Relaxed structures from a DFT study of Mn at the Σ7 (111) twist grain boundary in fcc Cu

They can include metastable forms and reference structures, such as a clean host or a free molecule. Learned potentials proposed many of the starting structures, and made any amorphous part.

A slab (Cu272Mn, net moment 4.5 μB), relaxed in r2SCAN with the first 42 atoms held:
273
Lattice="10.0342 5.7932 0 -10.0342 5.7932 0 0 0 37.83" pbc="T T F"
Cu -1.196 1.985 16.758
Cu 1.238 2.7 16.771
Cu -3.12 3.577 16.845
Cu 3.57 3.576 16.845
Cu -7.377 4.401 16.824
Cu -0.688 4.401 16.824
Cu 6.002 4.401 16.824
Cu -5.055 5.263 16.818
Cu 1.634 5.263 16.818
Cu 8.324 5.262 16.818
Cu -9.389 6.02 16.764
Cu -2.7 6.02 16.764
Cu 3.989 6.02 16.764
Cu -6.956 6.858 16.823
Cu -0.267 6.858 16.823
Cu 6.422 6.858 16.823
Cu -4.541 7.778 16.758
Cu 2.148 7.778 16.758
Cu -2.107 8.493 16.771
Cu 4.583 8.493 16.771
Cu 0.225 9.37 16.845
Cu -6.488 5.548 18.933
Cu 0.201 5.548 18.933
Cu 6.891 5.547 18.933
Cu -1.233 1.346 19.019
Cu -3.642 2.269 18.954
Cu 3.047 2.269 18.954
Cu 0.613 3.101 19.006
Cu -1.733 3.868 18.957
Cu 4.956 3.868 18.957
Cu -4.057 4.72 18.957
Cu 2.633 4.72 18.957
Cu -8.827 6.426 19.011
Cu -2.138 6.426 19.011
Cu 4.552 6.426 19.011
Cu -4.577 7.139 19.019
Cu 2.112 7.139 19.019
Cu -0.297 8.062 18.954
Cu -2.732 8.894 19.006
Cu 3.957 8.894 19.006
Cu 1.612 9.661 18.957
Cu -0.712 10.513 18.957
Cu 0.216 1.64 6.509
Cu -4.084 2.468 6.511
Cu 2.605 2.467 6.51
Cu -1.695 3.295 6.511
Cu 4.994 3.295 6.511
Cu -5.995 4.123 6.511
Cu 0.694 4.123 6.511
Cu -3.606 4.95 6.51
Cu 3.083 4.95 6.51
Cu -7.906 5.778 6.511
Cu -1.217 5.778 6.511
Cu 5.473 5.778 6.511
Cu -5.518 6.605 6.511
Cu 1.172 6.605 6.511
Cu 7.861 6.605 6.511
Cu -3.128 7.433 6.51
Cu 3.561 7.433 6.509
Cu -0.739 8.261 6.511
Cu 1.65 9.088 6.511
Cu -2.65 9.916 6.511
Cu -0.261 10.743 6.51
Cu -0.739 0.534 8.552
Cu 1.649 1.362 8.552
Cu -2.651 2.19 8.554
Cu -0.262 3.017 8.552
Cu -4.562 3.845 8.554
Cu 2.128 3.845 8.554
Cu -2.173 4.672 8.554
Cu 4.517 4.672 8.554
Cu -6.473 5.5 8.554
Cu 0.216 5.5 8.554
Cu 6.905 5.5 8.554
Cu -4.084 6.328 8.552
Cu 2.605 6.328 8.552
Cu -1.695 7.155 8.553
Cu 4.994 7.155 8.552
Cu -5.996 7.983 8.554
Cu 0.693 7.983 8.554
Cu -3.607 8.81 8.552
Cu 3.083 8.81 8.552
Cu -1.217 9.638 8.554
Cu 1.172 10.465 8.554
Cu -1.216 1.912 10.608
Cu 1.174 2.74 10.608
Cu -3.127 3.567 10.612
Cu 3.563 3.567 10.612
Cu -7.426 4.393 10.611
Cu -0.737 4.393 10.611
Cu 5.953 4.393 10.611
Cu -5.037 5.223 10.61
Cu 1.653 5.223 10.61
Cu 8.342 5.223 10.61
Cu -9.338 6.049 10.608
Cu -2.648 6.049 10.608
Cu 4.041 6.049 10.608
Cu -6.951 6.878 10.611
Cu -0.261 6.878 10.611
Cu 6.428 6.878 10.611
Cu -4.561 7.705 10.608
Cu 2.129 7.705 10.608
Cu -2.171 8.534 10.608
Cu 4.519 8.534 10.608
Cu 0.218 9.36 10.612
Cu 0.221 1.641 12.666
Cu -4.082 2.471 12.677
Cu 2.608 2.471 12.677
Cu -1.69 3.293 12.676
Cu 4.999 3.293 12.676
Cu -5.986 4.127 12.673
Cu 0.704 4.127 12.673
Cu -3.599 4.952 12.676
Cu 3.091 4.952 12.676
Cu -7.902 5.774 12.673
Cu -1.213 5.774 12.673
Cu 5.477 5.774 12.673
Cu -5.517 6.609 12.672
Cu 1.172 6.609 12.672
Cu 7.862 6.609 12.672
Cu -3.124 7.434 12.666
Cu 3.566 7.434 12.666
Cu -0.737 8.264 12.677
Cu 1.654 9.086 12.676
Cu -2.641 9.92 12.673
Cu -0.254 10.745 12.676
Cu -0.741 0.544 14.724
Cu 1.656 1.352 14.726
Cu -2.657 2.195 14.746
Cu -0.239 3.027 14.724
Cu -4.546 3.859 14.748
Cu 2.144 3.859 14.749
Cu -2.158 4.66 14.746
Cu 4.532 4.661 14.746
Cu -6.466 5.504 14.738
Cu 0.223 5.504 14.738
Cu 6.913 5.505 14.738
Cu -4.086 6.337 14.723
Cu 2.603 6.337 14.723
Cu -1.689 7.145 14.726
Cu 5.001 7.145 14.726
Cu -6.002 7.988 14.745
Cu 0.688 7.988 14.746
Cu -3.584 8.82 14.724
Cu 3.105 8.82 14.724
Cu -1.201 9.652 14.748
Cu 1.187 10.454 14.746
Cu -3.145 3.612 21.04
Cu 3.544 3.611 21.041
Cu -5.528 4.454 21.031
Cu 1.162 4.454 21.032
Cu -7.916 5.258 21.031
Cu -1.226 5.257 21.03
Cu 5.463 5.258 21.03
Cu -6.028 6.922 21.035
Cu 0.661 6.921 21.034
Cu 7.35 6.921 21.034
Cu 0.2 9.405 21.04
Cu -2.184 10.247 21.031
Cu -0.267 0.297 21.054
Cu 1.631 1.973 21.054
Cu -0.767 2.779 21.053
Cu -3.611 6.09 21.055
Cu 3.079 6.09 21.055
Cu -1.714 7.766 21.052
Cu 4.975 7.767 21.053
Cu -4.112 8.572 21.053
Cu 2.578 8.573 21.053
Cu 0.197 1.678 23.115
Cu -2.196 2.502 23.107
Cu -4.58 3.338 23.107
Cu 2.109 3.338 23.11
Cu -6.966 4.161 23.104
Cu -0.278 4.159 23.104
Cu 6.41 4.161 23.104
Cu -2.665 4.985 23.107
Cu 4.024 4.986 23.108
Cu -5.059 5.819 23.106
Cu 1.631 5.818 23.105
Cu 8.319 5.819 23.105
Cu -7.451 6.642 23.107
Cu -0.761 6.641 23.102
Cu 5.928 6.642 23.104
Cu -3.148 7.471 23.114
Cu 3.542 7.472 23.113
Cu -5.541 8.296 23.11
Cu 1.149 8.296 23.106
Cu -1.237 9.132 23.106
Cu 0.679 10.78 23.108
Cu -1.238 1.399 25.175
Cu -3.628 2.226 25.173
Cu 3.062 2.226 25.179
Cu 0.675 3.054 25.177
Cu -1.714 3.879 25.172
Cu 4.974 3.881 25.176
Cu -4.103 4.711 25.173
Cu 2.586 4.71 25.175
Cu -6.493 5.538 25.174
Cu 0.196 5.536 25.169
Cu 6.884 5.538 25.171
Cu -8.882 6.365 25.177
Cu -2.193 6.364 25.173
Cu 4.496 6.364 25.175
Cu -4.584 7.192 25.177
Cu 2.106 7.192 25.173
Cu -0.283 8.02 25.169
Cu -2.671 8.849 25.172
Cu 4.02 8.849 25.174
Cu 1.631 9.674 25.17
Cu -0.759 10.504 25.171
Cu -0.285 0.294 27.24
Cu 1.626 1.948 27.248
Cu -0.763 2.775 27.24
Cu -3.153 3.603 27.239
Cu 3.537 3.603 27.247
Cu -5.541 4.432 27.239
Cu 1.148 4.431 27.238
Cu -7.93 5.259 27.238
Cu -1.242 5.259 27.235
Cu 5.448 5.258 27.239
Cu -3.631 6.087 27.24
Cu 3.059 6.086 27.24
Cu -6.021 6.915 27.247
Cu 0.668 6.913 27.234
Cu 7.359 6.914 27.239
Cu -1.719 7.742 27.235
Cu 4.971 7.741 27.24
Cu -4.109 8.569 27.24
Cu 2.582 8.568 27.236
Cu 0.193 9.396 27.233
Cu -2.196 10.226 27.235
Cu 0.195 1.667 29.302
Cu -2.195 2.496 29.299
Cu -4.586 3.322 29.298
Cu 2.107 3.319 29.318
Cu -6.976 4.146 29.292
Cu 6.41 4.15 29.292
Cu -0.287 4.154 29.292
Cu -2.675 4.979 29.297
Cu 4.015 4.976 29.301
Cu -5.064 5.807 29.302
Cu 1.623 5.807 29.292
Cu 8.319 5.806 29.297
Cu -7.45 6.637 29.319
Cu -0.763 6.634 29.293
Cu 5.928 6.631 29.299
Cu -3.148 7.462 29.293
Cu 3.538 7.458 29.298
Cu -5.546 8.287 29.318
Cu 1.148 8.287 29.293
Cu -1.238 9.116 29.293
Cu 0.671 10.766 29.292
Cu -1.244 1.392 31.346
Cu -3.627 2.217 31.342
Cu 0.636 3.059 31.344
Cu -1.73 3.877 31.341
Cu 5.004 3.898 31.344
Cu -4.104 4.694 31.345
Cu 2.581 4.74 31.343
Cu -6.488 5.489 31.344
Cu 0.196 5.533 31.338
Cu 6.896 5.537 31.341
Cu -8.916 6.332 31.344
Cu -2.179 6.351 31.339
Cu 4.5 6.359 31.346
Cu -4.547 7.166 31.343
Cu 2.103 7.198 31.339
Cu -0.282 8.01 31.338
Cu -2.667 8.835 31.338
Cu 4.02 8.824 31.341
Cu 1.624 9.664 31.338
Cu -0.772 10.483 31.339
Mn 3.062 2.217 31.587
